Relaxed structures: amorphous SiO2/HfO2 with an oxide layer of 75% V and 25% Ag

Each slab has the added oxide between SiO2 below and HfO2 above. Learned potentials melted, quenched and relaxed it. DFT then relaxed only its middle, for up to 12 steps.

A slab (Ag2Hf24O112Si24V6), relaxed in r2SCAN:
168
Lattice="10.5 0 0 0 10.5 0 0 0 30" pbc="T T F"
O 8.393 4.509 5.274
O 8.244 7.063 5.264
O 7.973 9.884 5.349
O 0.347 5.81 5.485
O 7.394 2.097 5.616
O 5.726 4.216 5.749
O 3.001 4.612 5.778
Si 9.213 5.822 5.801
O 9.852 1.128 5.952
Si 8.248 0.815 6.125
Si 7.237 3.66 6.053
Si 8.273 8.459 6.106
O 0.649 3.451 6.196
Si 1.443 4.853 6.289
O 4.195 2.248 6.385
Si 4.308 3.884 6.473
O 9.821 8.393 6.542
Si 0.405 1.994 6.833
O 1.873 1.411 7.083
O 9.158 5.789 7.427
O 1.326 9.439 7.352
Si 3.43 1.327 7.473
O 7.431 8.527 7.521
O 3.8 10.243 7.577
O 7.784 0.582 7.679
O 7.485 3.846 7.666
O 1.698 5.361 7.819
Si 0.031 8.687 7.945
O 4.382 4.26 8.076
O 3.086 7.684 8.14
O 10.147 2.132 8.228
Si 2.68 9.255 8.2
Si 8.338 4.94 8.524
Si 7.905 9.722 8.559
Si 1.965 6.646 8.758
O 0.535 7.417 8.815
O 3.798 1.893 8.945
O 9.495 9.501 8.889
Si 4.32 3.338 9.458
O 9.387 4.205 9.495
O 7.614 5.932 9.616
Ag 5.463 6.959 9.577
Si 9.875 2.685 9.683
O 2.301 9.636 9.729
O 7.044 9.627 9.916
O 5.749 3.31 10.228
O 2.456 6.238 10.189
O 8.724 1.783 10.352
O 0.718 2.603 10.55
O 3.251 3.853 10.534
Si 7.899 6.074 11.314
Si 2.182 9.668 11.356
O 4.3 7.503 11.513
O 7.829 7.7 11.48
Si 7.363 9.254 11.504
Si 2.792 6.819 11.655
O 1.191 0.333 11.846
Si 6.11 3.612 11.825
O 6.648 5.162 11.857
O 1.821 8.132 11.878
O 3.647 10.018 11.922
Si 8.486 1.56 11.953
Si 0.887 1.934 12.023
O 9.216 5.58 12.053
O 8.277 10.447 12.106
Si 3.185 3.909 12.17
O 7.202 2.5 12.296
O 6.058 9.26 12.418
Si 4.543 8.833 12.548
O 4.708 3.574 12.649
O 2.817 5.473 12.551
O 9.888 1.978 12.695
O 2.126 2.769 12.669
V 9.593 5.254 13.883
O 3.983 8.248 13.906
O 0.57 4.658 13.968
O 4.745 0.67 14.337
O 8.512 4.103 14.542
O 9.535 6.612 14.943
O 6.651 2.38 15.222
V 5.833 0.937 15.487
O 1.742 7.405 15.526
V 3.365 7.85 15.534
O 7.107 10.13 15.46
O 4.324 6.605 16.104
O 9.857 9.15 16.31
O 8.97 1.408 16.381
Hf 8.022 3.463 16.42
Ag 1.429 10.256 16.401
O 3.571 9.25 16.477
V 8.539 10.273 16.494
Hf 0.057 6.837 16.711
O 6.625 4.729 16.854
O 9.638 4.705 17
O 5.088 1.21 17.089
Hf 5.431 5.999 17.769
O 1.314 5.793 17.94
O 8.007 9.864 18.057
O 1.742 8.38 18.198
O 7.232 2.316 18.309
O 0.5 0.322 18.411
O 9.602 7.368 18.389
O 5.019 7.907 18.419
Hf 3.579 9.298 18.633
V 5.693 1.645 18.718
Hf 0.061 4.307 18.768
O 3.942 5.549 19.033
O 2.88 0.689 19.075
Hf 9.858 9.33 19.128
O 10.135 2.426 19.194
O 4.675 2.85 19.229
O 5.431 10.399 19.23
O 6.726 6.382 19.307
O 1.938 3.272 19.364
V 1.389 1.504 19.451
O 8.61 4.357 19.622
Hf 1.67 6.941 19.66
O 8.857 0.431 20.161
O 0.102 5.671 20.26
Hf 8.553 6.384 20.256
O 3.28 8.097 20.265
Hf 8.45 2.449 20.355
O 8.452 8.461 20.437
Hf 7.06 9.991 20.437
Hf 4.981 6.978 20.486
Hf 3.614 4.059 20.555
O 0.614 8.558 20.582
O 6.554 1.563 20.684
O 5.294 5.04 21.036
O 1.148 1.214 21.055
O 2.385 5.517 21.215
O 6.012 8.46 21.286
O 7.638 5.898 21.947
O 9.376 2.74 22.203
O 9.931 6.858 22.237
O 4.311 3.27 22.481
O 6.839 3.336 22.6
O 4.378 6.74 22.605
Hf 0.236 8.8 22.555
O 4.328 10.391 22.641
O 6.941 10.389 22.59
O 9.649 10.493 22.619
O 1.556 3.363 22.824
Hf 0.887 5.359 22.806
Hf 5.818 1.617 22.977
Hf 5.924 5.15 23.007
Hf 0.486 1.561 23.084
O 1.628 10.204 23.148
Hf 5.725 8.83 23.319
O 1.65 7.308 23.354
Hf 8.499 6.572 23.678
O 6.524 7.099 23.808
Hf 8.411 3.264 24.002
O 9.803 4.996 24.014
Hf 3.104 3.366 24.126
O 9.238 8.471 24.117
Hf 8.278 10.45 24.155
Hf 3.204 0.086 24.287
Hf 3.344 6.713 24.263
O 4.451 1.687 24.517
O 7.172 1.703 24.485
O 7.373 4.938 24.504
O 4.529 4.978 24.526
O 9.647 1.62 24.636
O 2.075 5.122 24.568
O 1.973 1.696 24.689
O 3.905 8.668 24.712
O 6.662 9.507 24.894

A slab (Ag2Hf24O112Si24V6), relaxed in r2SCAN:
168
Lattice="10.5 0 0 0 10.5 0 0 0 30" pbc="T T F"
O 4.413 2.258 5.377
O 3.94 5.146 5.427
O 2.058 3.404 5.566
O 4.41 7.723 5.681
O 2.868 0.084 5.838
O 1.858 6.798 5.837
O 5.436 10.142 5.769
Si 3.628 3.621 5.911
O 9.622 7.086 5.885
O 7.02 7.79 6.043
Si 4.308 0.776 6.126
O 0.536 1.276 6.075
Si 3.434 6.524 6.163
Si 5.616 8.594 6.332
O 0.703 9.109 6.256
O 10.113 3.799 6.407
Si 0.883 2.815 6.495
O 7.891 5.193 6.516
Si 0.564 7.515 6.513
Si 8.194 6.815 6.637
Si 1.424 10.497 6.574
O 8.135 2.381 7.228
Si 8.693 3.921 7.18
O 3.928 3.719 7.5
O 4.317 1.161 7.718
O 3.536 6.479 7.773
O 5.439 8.671 7.949
O 1.507 2.741 8.011
O 0.491 7.145 8.11
O 1.609 0.13 8.196
O 6.822 0.281 8.246
O 8.406 7.182 8.217
Si 7.302 1.797 8.512
Si 4.563 2.6 8.455
O 6.127 2.892 8.552
O 8.848 4.271 8.741
Si 1.221 1.483 8.999
Si 6.03 9.64 9.1
O 10.136 1.553 9.205
Si 9.74 7.282 9.156
Si 3.643 6.544 9.356
O 5.221 6.576 9.839
O 9.824 8.734 9.876
O 4.08 2.673 9.964
O 2.755 7.766 10.005
O 7.817 1.708 10.059
O 3.032 5.213 10.06
O 7.063 8.948 10.132
O 4.816 10.143 10.063
Si 8.819 4.689 10.293
O 9.689 6.093 10.295
O 1.869 1.572 10.481
Si 9.341 1.797 10.587
O 7.298 5.025 10.78
O 9.462 3.377 11.086
Si 6.018 5.967 11.141
Si 3.166 2.241 11.203
Si 9.961 9.345 11.385
O 9.814 0.494 11.478
Si 2.351 7.965 11.586
Si 3.261 5.103 11.671
Si 7.097 8.701 11.735
Si 4.533 10.132 11.665
O 0.899 8.696 11.866
O 3.979 1.11 12.047
O 4.869 5.183 11.985
O 6.571 7.209 12.033
O 2.802 3.58 12.07
O 3.502 8.983 12.134
O 8.635 8.851 12.226
O 2.507 6.457 12.265
O 5.995 9.779 12.393
O 2.874 0.278 14.442
O 10.223 3.652 14.415
Ag 5.765 10.317 14.764
O 8.062 10.479 15.07
O 4.689 2.068 15.469
V 3.059 1.251 15.687
O 5.704 6.855 15.717
O 1.811 2.495 15.821
V 0.124 3.118 15.843
O 1.17 6.776 16.075
O 9.608 1.745 16.355
V 8.614 0.339 16.543
V 5.659 2.448 16.9
Ag 9.471 6.824 16.879
V 5.312 7.858 16.875
O 6.349 9.238 16.888
O 9.729 9.572 16.927
O 6.865 1.314 17.035
O 6.429 3.937 17.005
O 10.29 4.358 16.994
O 3.186 0.284 17.073
O 3.155 5.326 17.179
O 3.508 8.092 17.163
V 2.192 6.717 17.303
O 4.649 2.488 18.34
O 5.76 7.398 18.511
O 1.357 8.16 18.552
O 8.388 0.203 18.745
O 8.544 2.988 18.825
O 1.451 3.056 18.832
O 8.504 5.521 18.805
O 1.434 5.663 18.803
O 8.479 8.165 18.795
Hf 2.986 9.591 18.764
O 1.293 0.219 18.864
Hf 6.909 4.241 19.043
Hf 10.144 9.435 19.038
O 4.936 10.253 19.018
Hf 10.205 4.147 19.099
Hf 3.141 4.209 19.076
O 5 5.026 19.15
Hf 6.771 9.32 19.12
O 3.37 7.898 20.08
Hf 4.911 1.396 20.287
Hf 1.449 1.617 20.336
Hf 8.44 1.577 20.313
O 6.562 2.663 20.31
Hf 5.035 6.68 20.341
Hf 8.494 6.848 20.368
Hf 1.492 6.932 20.381
O 3.304 2.688 20.493
O 10.207 2.702 20.618
O 10.266 8.008 20.563
O 3.105 0.158 20.709
O 10.093 0.175 20.748
O 6.69 7.985 20.68
O 6.759 0.179 20.766
O 3.1 5.439 20.78
O 6.847 5.435 20.792
O 10.246 5.458 20.762
O 1.453 1.327 22.441
O 4.954 1.324 22.439
O 8.455 1.324 22.439
O 1.453 6.577 22.449
O 4.953 6.575 22.443
O 8.458 6.574 22.446
O 8.457 4.049 22.639
O 1.456 4.051 22.641
O 4.954 4.051 22.64
O 1.456 9.3 22.638
O 4.956 9.299 22.636
O 8.459 9.298 22.639
Hf 3.205 5.165 22.932
Hf 6.706 5.163 22.93
Hf 10.206 5.165 22.933
Hf 3.206 10.414 22.924
Hf 6.708 10.412 22.923
Hf 10.207 10.414 22.925
Hf 1.455 2.577 24.027
Hf 4.955 2.575 24.025
Hf 8.456 2.575 24.025
Hf 1.456 7.83 24.031
Hf 4.956 7.828 24.027
Hf 8.458 7.827 24.029
O 3.208 1.283 24.395
O 6.705 1.283 24.393
O 10.203 1.282 24.398
O 3.211 6.534 24.403
O 6.703 6.535 24.398
O 10.204 6.532 24.407
O 3.204 3.723 24.455
O 6.705 3.723 24.453
O 10.206 3.723 24.455
O 3.205 8.976 24.451
O 6.707 8.976 24.45
O 10.208 8.974 24.454

A slab (Ag2Hf24O112Si24V6), relaxed in r2SCAN:
168
Lattice="10.5 0 0 0 10.5 0 0 0 30" pbc="T T F"
O 0.461 9.756 5.346
O 0.655 1.933 5.451
O 9.621 7.134 5.541
O 3.019 0.403 5.778
O 9.746 4.379 5.845
Si 1.363 0.512 5.955
Si 9.87 8.713 6.039
O 8.379 9.39 6.029
Si 10.28 2.947 6.436
Si 9.252 5.818 6.488
O 5.738 10.232 6.458
Si 4.124 10.233 6.836
O 7.651 5.815 6.894
O 3.642 8.702 6.896
O 8.962 2.128 6.974
O 4.944 6.432 6.972
Si 7.14 9.61 7.086
O 2.16 6.698 7.435
O 0.056 8.493 7.492
O 1.25 0.537 7.571
Si 3.674 7.267 7.607
Si 6.43 6.566 7.686
O 6.796 8.162 7.75
O 0.745 3.134 7.751
O 10.139 5.967 7.845
Si 0.728 7.141 8.087
O 7.773 0.113 8.199
O 4.055 0.388 8.329
Si 8.644 1.46 8.425
Si 0.999 1.764 8.608
O 10.056 1.317 9.249
O 7.833 2.613 9.224
O 6.143 5.999 9.208
O 3.961 7.389 9.202
Si 3.768 1.298 9.616
O 2.23 1.849 9.623
O 4.76 2.588 9.606
O 0.771 7.462 9.701
Si 4.865 6.401 10.127
O 4.288 4.968 10.631
Si 7.966 2.87 10.805
Si 5 3.545 10.901
O 4.038 0.496 11.002
O 6.599 3.659 11.238
O 9.295 3.635 11.327
Si 0.311 7.32 11.252
O 9.716 6.124 11.393
O 5.151 7.253 11.421
O 8.109 1.393 11.454
O 10.009 8.54 12.016
O 1.649 6.93 12.094
O 4.289 2.801 12.169
Si 9.687 4.83 12.347
O 7.405 7.996 12.31
Si 4.47 1.198 12.415
Si 5.88 7.734 12.745
O 6.013 0.894 12.768
Si 7.603 0.94 12.909
Si 8.728 8.582 13.043
O 0.616 4.781 13.139
O 5.094 9.005 13.281
O 8.384 10.133 13.39
O 8.49 4.844 13.474
Si 1.675 6.034 13.467
O 3.634 0.609 13.663
O 3.181 5.392 13.713
O 5.756 6.609 13.92
O 7.951 2.127 13.987
O 5.852 4.004 14.441
O 8.858 7.737 14.416
Si 4.308 9.817 14.444
V 7.57 3.738 14.489
V 4.707 5.396 14.609
O 1.234 6.901 14.725
O 3.175 8.929 15.083
O 5.466 10.346 15.469
Ag 1.713 1.526 15.978
O 3.804 2.678 15.988
O 8.093 3.848 16.013
Si 8.938 7.999 16.043
Ag 0.391 5.229 16.143
O 4.517 5.781 16.134
O 10.285 8.841 16.247
O 0.028 3.046 16.311
Hf 1.687 8.359 16.282
O 7.665 8.985 16.413
O 8.897 6.655 16.963
V 6.165 9.698 16.984
O 8.516 1.371 17.34
O 1.857 6.753 17.348
O 5.211 8.485 17.286
O 1.973 10.175 17.329
V 9.292 2.845 17.447
V 4.476 2.493 17.462
O 5.351 0.906 17.779
O 5.394 3.816 17.903
O 8.267 3.908 18.531
O 3.127 2.316 18.663
O 10.397 2.154 18.853
O 0.188 4.82 18.889
O 6.917 9.82 18.877
Hf 8.965 6.008 18.964
O 6.985 6.725 19.035
Hf 1.707 0.604 19.065
O 3.364 4.872 19.081
O 3.636 7.386 19.1
O 10.482 7.36 19.1
O 10.376 10.143 19.092
Hf 5.078 5.926 19.167
Hf 1.768 6.129 19.244
Hf 8.66 0.646 19.386
O 3.755 10.384 19.378
O 6.855 1.703 19.624
V 5.379 0.528 19.727
Hf 3.356 3.383 20.491
Hf 0.054 3.458 20.508
Hf 7.234 3.471 20.517
O 5.438 4.421 20.531
Hf 7.059 8.305 20.472
Hf 10.455 8.682 20.55
Hf 3.532 8.667 20.583
O 1.766 9.724 20.593
O 8.834 4.632 20.786
O 8.604 9.689 20.794
O 4.855 1.76 20.903
O 1.748 1.974 20.856
O 1.729 4.532 20.889
O 8.75 7.191 20.903
O 5.485 9.703 20.899
O 8.898 1.997 20.96
O 5.286 7.15 20.951
O 1.814 7.275 20.977
O 0.019 3.067 22.623
O 3.516 3.069 22.62
O 7.017 3.07 22.62
O 0.021 8.32 22.616
O 3.519 8.319 22.618
O 7.021 8.32 22.617
O 0.018 0.541 22.816
O 3.518 0.542 22.813
O 7.02 0.544 22.814
O 0.015 5.792 22.817
O 3.519 5.792 22.816
O 7.016 5.792 22.815
Hf 1.768 1.656 23.104
Hf 5.269 1.657 23.102
Hf 8.77 1.657 23.106
Hf 1.767 6.906 23.1
Hf 5.268 6.907 23.102
Hf 8.766 6.906 23.103
Hf 0.017 4.32 24.206
Hf 3.517 4.319 24.205
Hf 7.015 4.32 24.205
Hf 0.018 9.567 24.204
Hf 3.518 9.57 24.202
Hf 7.019 9.57 24.202
O 1.769 0.215 24.63
O 5.267 0.216 24.627
O 8.767 0.216 24.632
O 1.768 3.024 24.577
O 5.267 3.023 24.575
O 8.769 3.025 24.577
O 1.767 5.465 24.628
O 5.267 5.466 24.629
O 8.764 5.465 24.631
O 1.767 8.274 24.571
O 5.27 8.276 24.573
O 8.768 8.275 24.574

A slab (Ag2Hf24O112Si24V6), relaxed in r2SCAN:
168
Lattice="10.5 0 0 0 10.5 0 0 0 30" pbc="T T F"
O 3.448 8.718 5.322
O 0.634 7.739 5.476
O 6.03 9.548 5.451
O 8.596 8.468 5.81
O 4.009 0.845 5.918
Si 2.166 7.961 6.047
Si 4.506 9.771 6.033
O 7.993 0.663 6.083
O 9.42 3.087 6.201
Si 7.485 9.611 6.224
O 9.349 5.873 6.293
O 2.666 6.396 6.274
O 3.148 3.468 6.385
Si 9.773 7.464 6.366
O 10.472 0.589 6.467
Si 9.185 1.55 6.761
Si 3.411 1.947 6.98
Si 9.834 4.478 7.006
Si 2.521 4.906 6.981
O 0.948 4.583 7.155
O 1.863 9.152 7.162
Si 1.078 0.036 7.523
O 2.069 1.305 7.638
O 4.611 9.432 7.63
O 7.209 9.273 7.787
O 10.144 7.732 7.942
O 4.399 2.02 8.278
O 3.348 5.159 8.339
O 8.902 1.745 8.361
O 9.188 4.302 8.495
Si 5.838 8.989 8.585
O 0.243 10.16 8.863
O 5.655 7.423 8.973
Si 10.438 8.61 9.272
Si 9.051 2.974 9.417
Si 3.967 1.989 9.828
Si 3.405 4.937 9.938
O 1.156 7.823 9.987
O 5.955 9.808 9.976
O 3.243 3.367 10.223
O 2.98 0.809 10.387
O 10.371 2.882 10.374
O 7.762 3.033 10.408
Si 5.895 6.693 10.407
O 9.259 8.638 10.376
O 4.801 5.515 10.53
O 7.405 6.118 10.48
O 5.315 1.892 10.694
O 2.163 5.565 10.709
O 10.052 5.871 10.97
Si 1.016 6.602 11.063
Si 6.198 9.38 11.529
Si 8.555 5.939 11.621
O 5.738 7.819 11.595
Si 2.521 0.765 11.958
Si 0.044 2.636 11.98
Si 7.782 3.063 12.045
Si 9.006 8.731 11.989
O 7.697 9.652 12.082
O 1.116 1.479 12.221
Si 5.249 1.511 12.257
O 2.346 9.739 12.43
O 9.056 2.142 12.472
O 8.109 4.608 12.455
O 1.307 7.249 12.511
O 5.398 10.412 12.471
O 8.6 7.259 12.554
O 3.687 1.652 12.775
O 6.477 2.433 12.828
O 10.257 9.321 12.818
O 0.484 3.937 12.86
Si 1.262 8.747 13.164
V 0.183 4.117 14.64
O 1.637 8.638 14.701
O 9.622 2.946 14.948
Ag 8.047 1.308 15.115
Ag 4.016 0.952 15.206
O 10.044 5.604 15.174
O 4.243 3.202 15.339
O 3.64 5.896 15.473
O 1.653 3.847 15.596
O 4.403 9.208 15.597
Hf 3.031 7.783 15.876
V 3.317 4.3 16.077
O 7.134 0 16.695
O 6.391 4.854 16.701
O 1.244 6.755 16.742
V 10.217 6.197 17.02
O 5.943 7.536 16.985
O 9.152 7.453 17.139
O 9.45 1.449 17.171
Hf 5.444 9.596 17.316
O 9.546 4.412 17.363
O 4.035 0.611 17.522
V 6.348 6.074 17.718
O 3.511 4.188 17.831
O 3.323 8.014 17.774
V 9.593 2.875 18.087
Hf 8.149 0.33 18.457
O 7.294 8.981 18.844
O 0.589 2.726 18.855
O 7.642 6.082 18.945
O 6.222 0.738 19.029
O 10.395 6.293 18.994
O 5.123 5.882 19.09
O 8.342 2.398 19.206
O 9.84 9.579 19.186
Hf 4.07 1.022 19.407
O 5.273 2.938 19.357
Hf 8.885 7.726 19.402
O 4.659 9.393 19.426
V 4.006 4.146 19.623
Hf 3.71 7.501 19.629
O 2.711 5.608 19.944
O 2.163 0.478 20.128
O 2.962 2.873 20.19
O 2.061 8.024 20.541
Hf 6.786 2.236 20.722
Hf 0.938 6.082 20.688
Hf 6.347 9.489 20.704
Hf 0.765 9.619 20.665
Hf 1.058 2.383 20.766
Hf 6.513 5.887 20.799
O 7.766 0.447 20.879
O 7.373 4.151 21.011
O 7.564 7.69 20.973
O 0.209 4.232 21.17
O 4.773 4.576 21.191
O 5.024 7.638 21.214
O 10.168 7.746 21.159
O 5.101 0.822 21.254
O 10.375 0.86 21.271
O 0.968 2.522 22.868
O 6.217 2.512 22.869
O 0.97 6.01 22.863
O 6.219 6.014 22.866
O 0.97 9.513 22.867
O 6.22 9.508 22.868
O 3.692 2.511 23.062
O 8.94 2.516 23.059
O 3.694 6.011 23.059
O 8.944 6.014 23.056
O 3.694 9.511 23.059
O 8.945 9.517 23.061
Hf 10.061 4.265 23.349
Hf 10.061 7.763 23.347
Hf 4.809 0.761 23.352
Hf 10.058 0.767 23.352
Hf 4.809 4.263 23.351
Hf 4.812 7.761 23.352
Hf 2.225 6.011 24.447
Hf 7.477 6.012 24.449
Hf 2.225 9.51 24.449
Hf 2.224 2.513 24.45
Hf 7.474 2.513 24.452
Hf 7.475 9.511 24.451
O 0.931 0.769 24.821
O 6.181 0.762 24.822
O 0.933 4.269 24.825
O 6.184 4.266 24.822
O 0.933 7.762 24.819
O 6.184 7.763 24.825
O 3.372 0.76 24.875
O 8.622 0.764 24.877
O 3.374 4.262 24.875
O 8.625 4.264 24.875
O 3.374 7.761 24.875
O 8.626 7.762 24.872

A slab (Ag2Hf24O112Si24V6), relaxed in r2SCAN:
168
Lattice="10.5 0 0 0 10.5 0 0 0 30" pbc="T T F"
O 0.962 0.732 5.529
O 6.463 9.793 5.475
O 8.982 10.395 5.536
O 8.366 7.775 5.713
O 3.79 0.089 5.757
O 9.45 2.54 5.777
O 7.145 3.904 5.856
Si 9.97 1.032 6.136
O 9.337 5.275 6.086
Si 7.912 9.303 6.054
O 4.889 5.607 6.159
O 4.597 8.189 6.204
Si 5.062 9.721 6.313
Si 2.286 0.317 6.393
O 4.737 3.018 6.399
Si 8.681 3.822 6.424
Si 5.747 4.28 6.591
Si 9.066 6.73 6.768
Si 4.341 6.861 7.064
O 0.046 7.358 7.098
O 1.889 9.407 7.105
O 2.49 1.681 7.266
O 2.732 6.909 7.41
Si 3.699 2.698 7.589
Si 1.471 7.931 7.662
O 7.829 9.237 7.688
O 9.979 0.842 7.752
O 5.452 10.163 7.852
O 8.748 3.639 8.044
O 8.011 6.479 8.028
O 3.157 4.156 8.129
O 6.177 4.528 8.142
O 5.326 6.929 8.374
Si 6.609 5.971 8.748
Si 6.807 9.943 8.743
O 4.516 2.015 8.808
O 0.675 4.201 8.768
O 7.731 0.693 9.237
O 1.251 8.076 9.238
Si 9.365 0.734 9.252
Si 9.749 3.635 9.298
Si 2.157 4.123 9.407
O 9.797 2.143 9.954
O 9.909 9.883 9.994
O 6.124 9.305 10.081
O 2.435 2.708 10.201
Si 3.917 2.008 10.305
O 9.288 4.718 10.383
O 6.792 6.122 10.351
Si 0.309 8.593 10.43
O 2.44 5.321 10.462
O 3.921 0.449 10.669
O 9.947 7.298 10.954
Si 5.035 9.859 11.176
O 4.795 2.898 11.347
Si 9.728 5.777 11.52
O 1.345 9.057 11.564
O 4.06 8.688 11.736
Si 6.882 6.161 11.969
Si 2.174 5.433 12.076
O 5.872 0.115 12.311
O 0.563 5.207 12.268
Si 2.598 8.489 12.414
O 5.773 5.105 12.506
O 8.398 5.77 12.464
O 2.497 6.896 12.632
Si 4.734 3.857 12.657
O 6.664 7.591 12.731
O 3.201 4.404 12.825
O 2.406 9.23 13.827
O 3.528 1.046 13.923
O 8.102 1.234 13.895
O 5.318 3.018 13.937
O 0.703 0.846 14.038
Hf 5.53 0.932 14.04
Si 2.197 0.238 14.414
V 6.724 8.048 14.482
V 9.551 1.342 14.697
O 5.801 9.455 14.771
Ag 6.689 4.639 15.044
O 9.749 2.983 15.255
O 1.42 5.151 15.342
O 6.083 6.774 15.269
O 8.28 8.314 15.271
O 2.355 0.079 16.019
O 2.954 7.434 16.037
O 9.3 0.415 16.069
O 5.421 1.17 16.123
O 4.122 4.779 16.074
V 2.719 5.737 16.279
Hf 0.497 3.773 16.592
O 2.264 2.843 16.714
Hf 4.184 2.788 16.741
O 0.331 8.823 16.841
O 6.396 3.422 17.049
Hf 8.94 9.12 16.963
Hf 2.291 8.954 17.098
O 6.428 8.52 17.436
Hf 5.67 0.018 17.781
O 10.023 4.997 17.803
O 2.062 5.494 17.841
O 10.363 2.186 17.958
O 3.882 9.68 18.248
O 7.861 0.038 18.312
O 4.357 1.607 18.331
V 5.922 7.21 18.441
O 6.824 5.68 18.497
O 4.273 7.057 18.515
V 6.274 3.954 18.605
O 9.187 7.742 18.594
O 4.544 4.084 18.759
Hf 0.288 6.296 19.031
O 1.673 8.037 18.974
V 0.446 2.104 19.493
O 1.682 0.849 19.604
O 7.071 2.817 19.61
O 1.291 3.53 19.778
O 5.855 0.333 19.871
Hf 3.722 0.673 20.045
O 6.322 7.819 19.981
Ag 0.495 9.54 20.096
Hf 7.757 0.859 20.157
Hf 3.15 7.518 20.302
Hf 3.105 4.309 20.361
O 1.776 5.965 20.425
Hf 8.276 7.707 20.377
O 9.565 1.96 20.581
O 9.51 6.184 20.687
O 8.907 9.566 20.776
O 3.915 2.501 20.867
O 4.253 5.894 20.866
O 3.827 9.335 20.878
O 2.819 0.695 22.478
O 8.072 0.7 22.464
O 2.82 4.184 22.485
O 8.072 4.196 22.464
O 2.822 7.682 22.477
O 8.074 7.694 22.461
O 0.097 0.696 22.674
O 5.343 0.696 22.662
O 0.098 4.194 22.677
O 5.345 4.194 22.667
O 0.1 7.697 22.669
O 5.346 7.692 22.658
Hf 4.225 2.444 22.964
Hf 9.481 2.446 22.956
Hf 4.227 5.942 22.963
Hf 9.483 5.946 22.952
Hf 4.229 9.443 22.955
Hf 9.484 9.446 22.953
Hf 6.813 0.697 24.047
Hf 6.816 4.197 24.049
Hf 6.816 7.696 24.044
Hf 1.565 0.692 24.065
Hf 1.563 4.191 24.069
Hf 1.564 7.691 24.062
O 2.856 2.437 24.442
O 8.103 2.45 24.421
O 2.855 5.941 24.437
O 8.104 5.95 24.416
O 2.856 9.438 24.426
O 8.103 9.447 24.414
O 0.412 2.443 24.493
O 5.664 2.446 24.483
O 0.412 5.947 24.489
O 5.665 5.949 24.483
O 0.413 9.444 24.49
O 5.665 9.446 24.477
